Relaxed crystal structures

BaYCuTe3 (Cmcm), relaxed in PBE:
{"group": "Cmcm", "cell": {"a": 4.438, "b": 14.968, "c": 11.438}, "sites": [["Ba", "4c", 0, 0.2489, 0.25], ["Y", "4a", 0, 0, 0], ["Cu", "4c", 0, 0.5316, 0.25], ["Te", "4c", 0, 0.9288, 0.25], ["Te", "8f", 0, 0.3637, 0.5618]]}

CsKSnTe3 (Cmcm), relaxed in PBE:
{"group": "Cmcm", "cell": {"a": 4.634, "b": 17.643, "c": 14.242}, "sites": [["Cs", "4c", 0, 0.2614, 0.25], ["K", "4a", 0, 0, 0], ["Sn", "4c", 0, 0.5547, 0.25], ["Te", "4c", 0, 0.9506, 0.25], ["Te", "8f", 0, 0.3628, 0.5894]]}

Cs2TiTe3 (Cmcm), relaxed in PBE:
{"group": "Cmcm", "cell": {"a": 4.726, "b": 17.058, "c": 15.91}, "sites": [["Cs", "4c", 0, 0.27, 0.25], ["Cs", "4a", 0, 0, 0], ["Ti", "4c", 0, 0.5506, 0.25], ["Te", "4c", 0, 0.9667, 0.25], ["Te", "8f", 0, 0.3617, 0.6202]]}

CsSrInTe3 (Cmcm), relaxed in PBE:
{"group": "Cmcm", "cell": {"a": 4.715, "b": 17.469, "c": 12.939}, "sites": [["Cs", "4c", 0, 0.2511, 0.25], ["Sr", "4a", 0, 0, 0], ["In", "4c", 0, 0.5406, 0.25], ["Te", "4c", 0, 0.938, 0.25], ["Te", "8f", 0, 0.3739, 0.5691]]}

CsTlSrTe3 (Cmcm), relaxed in PBE:
{"group": "Cmcm", "cell": {"a": 4.786, "b": 17.377, "c": 12.912}, "sites": [["Cs", "4c", 0, 0.251, 0.25], ["Sr", "4a", 0, 0, 0], ["Tl", "4c", 0, 0.5422, 0.25], ["Te", "4c", 0, 0.9355, 0.25], ["Te", "8f", 0, 0.3721, 0.5633]]}
